Relaxed structures from a DFT study of BH2Br adsorbed on Mo(110)

They can include metastable forms and reference structures, such as a clean host or a free molecule. Learned potentials proposed many of the starting structures, and made any amorphous part.

A slab (BBrH2Mo64), relaxed in rev-vdW-DF2 with the first 32 atoms held:
68
Lattice="10.9074 0 0 -3.6358 10.2836 0 0 0 22.5" pbc="T T F"
Mo 0 0 6
Mo 2.727 0 6
Mo 5.454 0 6
Mo 8.181 0 6
Mo -0.909 2.571 6
Mo 1.818 2.571 6
Mo 4.545 2.571 6
Mo 7.272 2.571 6
Mo -1.818 5.142 6
Mo 0.909 5.142 6
Mo 3.636 5.142 6
Mo 6.363 5.142 6
Mo -2.727 7.713 6
Mo 0 7.713 6
Mo 2.727 7.713 6
Mo 5.454 7.713 6
Mo 0.909 1.285 8.226
Mo 3.636 1.285 8.226
Mo 6.363 1.285 8.226
Mo 9.089 1.285 8.226
Mo 0 3.856 8.226
Mo 2.727 3.856 8.226
Mo 5.454 3.856 8.226
Mo 8.181 3.856 8.226
Mo -0.909 6.427 8.226
Mo 1.818 6.427 8.226
Mo 4.545 6.427 8.226
Mo 7.272 6.427 8.226
Mo -1.818 8.998 8.226
Mo 0.909 8.998 8.226
Mo 3.636 8.998 8.226
Mo 6.363 8.998 8.226
Mo 5.469 0.009 10.446
Mo 9.086 5.124 10.446
Mo -0.907 2.57 10.46
Mo 1.816 2.569 10.462
Mo 4.543 2.57 10.473
Mo 7.273 2.57 10.47
Mo 0.9 5.144 10.469
Mo 3.633 5.144 10.463
Mo 6.363 5.144 10.473
Mo -2.719 7.699 10.468
Mo -0.009 7.719 10.466
Mo 2.722 7.72 10.469
Mo 5.455 7.715 10.462
Mo -3.633 10.282 10.461
Mo -0.894 10.281 10.468
Mo 4.547 10.282 10.46
Mo 0.897 1.316 12.594
Mo 3.643 1.303 12.587
Mo 6.364 1.28 12.601
Mo 9.089 1.286 12.595
Mo 0.003 3.857 12.604
Mo 2.731 3.863 12.608
Mo 5.457 3.854 12.604
Mo 8.187 3.857 12.601
Mo 1.868 6.392 12.599
Mo 4.539 6.422 12.608
Mo 7.257 6.415 12.587
Mo -1.846 9.018 12.639
Mo 3.636 8.995 12.604
Mo 6.329 8.999 12.594
Mo -0.886 6.419 12.655
Mo 0.924 8.979 12.655
B -0.473 8.047 14.262
H -0.615 6.833 14.609
H 0.625 8.582 14.609
Br -1.991 9.123 15.308

A slab (BBrH2Mo64), relaxed in rev-vdW-DF2 with the first 32 atoms held:
68
Lattice="10.9074 0 0 -3.6358 10.2836 0 0 0 22.5" pbc="T T F"
Mo 0 0 6
Mo 2.727 0 6
Mo 5.454 0 6
Mo 8.181 0 6
Mo -0.909 2.571 6
Mo 1.818 2.571 6
Mo 4.545 2.571 6
Mo 7.272 2.571 6
Mo -1.818 5.142 6
Mo 0.909 5.142 6
Mo 3.636 5.142 6
Mo 6.363 5.142 6
Mo -2.727 7.713 6
Mo 0 7.713 6
Mo 2.727 7.713 6
Mo 5.454 7.713 6
Mo 0.909 1.285 8.226
Mo 3.636 1.285 8.226
Mo 6.363 1.285 8.226
Mo 9.089 1.285 8.226
Mo 0 3.856 8.226
Mo 2.727 3.856 8.226
Mo 5.454 3.856 8.226
Mo 8.181 3.856 8.226
Mo -0.909 6.427 8.226
Mo 1.818 6.427 8.226
Mo 4.545 6.427 8.226
Mo 7.272 6.427 8.226
Mo -1.818 8.998 8.226
Mo 0.909 8.998 8.226
Mo 3.636 8.998 8.226
Mo 6.363 8.998 8.226
Mo 4.54 2.549 10.445
Mo 8.18 0.001 10.457
Mo 10.905 0 10.467
Mo -0.909 2.574 10.456
Mo 1.82 2.575 10.47
Mo 7.267 2.575 10.47
Mo 0.909 5.145 10.453
Mo 3.644 5.132 10.472
Mo 6.356 5.148 10.467
Mo 9.08 5.149 10.474
Mo -2.716 7.722 10.457
Mo 0.001 7.711 10.46
Mo 2.729 7.713 10.457
Mo 5.47 7.707 10.474
Mo -0.911 10.28 10.473
Mo 1.82 10.282 10.461
Mo 0.911 1.288 12.599
Mo 3.642 1.29 12.597
Mo 6.371 1.269 12.608
Mo 9.093 1.289 12.606
Mo 5.491 3.836 12.636
Mo 8.235 3.82 12.595
Mo -0.001 3.855 12.608
Mo 2.706 3.856 12.585
Mo -0.874 6.425 12.59
Mo 1.806 6.43 12.609
Mo 4.464 6.49 12.649
Mo -1.813 9.006 12.591
Mo 0.91 9.003 12.596
Mo 3.623 9.025 12.611
Mo 6.36 9.014 12.592
Mo 7.285 6.429 12.68
B 5.71 5.442 14.251
H 5.544 4.22 14.575
H 4.719 6.181 14.58
Br 7.336 6.149 15.327

A slab (BBrH2Mo64), relaxed in rev-vdW-DF2 with the first 32 atoms held:
68
Lattice="10.9074 0 0 -3.6358 10.2836 0 0 0 22.5" pbc="T T F"
Mo 0 0 6
Mo 2.727 0 6
Mo 5.454 0 6
Mo 8.181 0 6
Mo -0.909 2.571 6
Mo 1.818 2.571 6
Mo 4.545 2.571 6
Mo 7.272 2.571 6
Mo -1.818 5.142 6
Mo 0.909 5.142 6
Mo 3.636 5.142 6
Mo 6.363 5.142 6
Mo -2.727 7.713 6
Mo 0 7.713 6
Mo 2.727 7.713 6
Mo 5.454 7.713 6
Mo 0.909 1.285 8.226
Mo 3.636 1.285 8.226
Mo 6.363 1.285 8.226
Mo 9.089 1.285 8.226
Mo 0 3.856 8.226
Mo 2.727 3.856 8.226
Mo 5.454 3.856 8.226
Mo 8.181 3.856 8.226
Mo -0.909 6.427 8.226
Mo 1.818 6.427 8.226
Mo 4.545 6.427 8.226
Mo 7.272 6.427 8.226
Mo -1.818 8.998 8.226
Mo 0.909 8.998 8.226
Mo 3.636 8.998 8.226
Mo 6.363 8.998 8.226
Mo 5.467 0.002 10.446
Mo -1.809 5.123 10.449
Mo 3.634 5.161 10.448
Mo 7.261 10.273 10.446
Mo 2.73 0.012 10.476
Mo -0.9 2.564 10.463
Mo 1.817 2.568 10.48
Mo 4.538 2.578 10.483
Mo 7.271 2.569 10.458
Mo 0.911 5.141 10.465
Mo 6.362 5.142 10.474
Mo -0.007 7.721 10.468
Mo 2.725 7.715 10.463
Mo 5.451 7.713 10.461
Mo 8.17 7.698 10.456
Mo 4.549 10.281 10.457
Mo 3.721 1.249 12.63
Mo 0.868 1.315 12.638
Mo 6.362 1.282 12.6
Mo 9.101 1.292 12.598
Mo -0.053 3.898 12.619
Mo 2.681 3.901 12.631
Mo 5.483 3.86 12.596
Mo 8.189 3.864 12.594
Mo -0.908 6.399 12.61
Mo 1.831 6.398 12.613
Mo 4.534 6.427 12.605
Mo 7.236 6.445 12.595
Mo 0.932 9.027 12.618
Mo 3.647 9.001 12.595
Mo 6.347 8.994 12.612
Mo -1.88 9.002 12.658
B -0.564 8.175 14.194
H -1.641 8.832 14.518
Br 2.379 2.183 14.7
H 0.004 7.85 15.208
